Relaxed structures: MgFe3C

In MgFe3C, one C atom in 7 was replaced by O or P. All runs used one cell of 35 atoms, in which the atoms and the lattice relaxed.

MgFe3C (R-3m), spin-polarized, relaxed in PBEsol:
{"group": "R-3m", "cell": {"a": 5.333, "c": 6.533}, "sites": [["C", "3b", 0, 0, 0.5], ["Fe", "9e", 0, 0.5, 0], ["Mg", "3a", 0, 0, 0]]}

MgFe3C (R-3m), spin-polarized, relaxed in r2SCAN (doubtful):
{"group": "R-3m", "cell": {"a": 5.484, "c": 6.719}, "sites": [["C", "3b", 0, 0, 0.5], ["Fe", "9e", 0, 0.5, 0], ["Mg", "3a", 0, 0, 0]]}

O substituting for C in MgFe3C (R-3m), 1 in 7, spin-polarized, relaxed in PBEsol:
{"group": "R-3", "cell": {"a": 14.134, "c": 6.536}, "sites": [["C", "18f", 0.047, 0.2375, 0.1679], ["Fe", "9e", 0, 0.5, 0], ["Fe", "18f", 0.0238, 0.6187, 0.3308], ["Fe", "18f", 0.0241, 0.1203, 0.3338], ["Fe", "18f", 0.0715, 0.8575, 0.0001], ["Mg", "3a", 0, 0, 0], ["Mg", "18f", 0.0481, 0.24, 0.6689], ["O", "3b", 0, 0, 0.5]]}

O substituting for C in MgFe3C (R-3m), 1 in 7, spin-polarized, relaxed in r2SCAN (doubtful):
{"group": "R-3", "cell": {"a": 14.519, "c": 6.725}, "sites": [["C", "18f", 0.0466, 0.2385, 0.1652], ["Fe", "9e", 0, 0.5, 0], ["Fe", "18f", 0.0246, 0.6197, 0.3323], ["Fe", "18f", 0.0248, 0.1209, 0.3319], ["Fe", "18f", 0.0724, 0.8577, 0.0013], ["Mg", "3a", 0, 0, 0], ["Mg", "18f", 0.0483, 0.2403, 0.669], ["O", "3b", 0, 0, 0.5]]}

P substituting for C in MgFe3C (R-3m), 1 in 7, spin-polarized, relaxed in PBEsol:
{"group": "R-3", "cell": {"a": 14.281, "c": 6.616}, "sites": [["C", "18f", 0.052, 0.2454, 0.1536], ["Fe", "9e", 0, 0.5, 0], ["Fe", "18f", 0.0257, 0.6219, 0.3411], ["Fe", "18f", 0.0263, 0.1296, 0.3158], ["Fe", "18f", 0.0707, 0.8547, 0.9993], ["Mg", "3a", 0, 0, 0], ["Mg", "18f", 0.0475, 0.236, 0.6639], ["P", "3b", 0, 0, 0.5]]}

P substituting for C in MgFe3C (R-3m), 1 in 7, spin-polarized, relaxed in r2SCAN (doubtful):
{"group": "R-3", "cell": {"a": 14.794, "c": 6.806}, "sites": [["C", "18f", 0.0617, 0.2529, 0.1412], ["Fe", "9e", 0, 0.5, 0], ["Fe", "18f", 0.0278, 0.1339, 0.305], ["Fe", "18f", 0.0302, 0.6278, 0.3536], ["Fe", "18f", 0.0654, 0.8485, 0.9932], ["Mg", "3a", 0, 0, 0], ["Mg", "18f", 0.0476, 0.2341, 0.6606], ["P", "3b", 0, 0, 0.5]]}
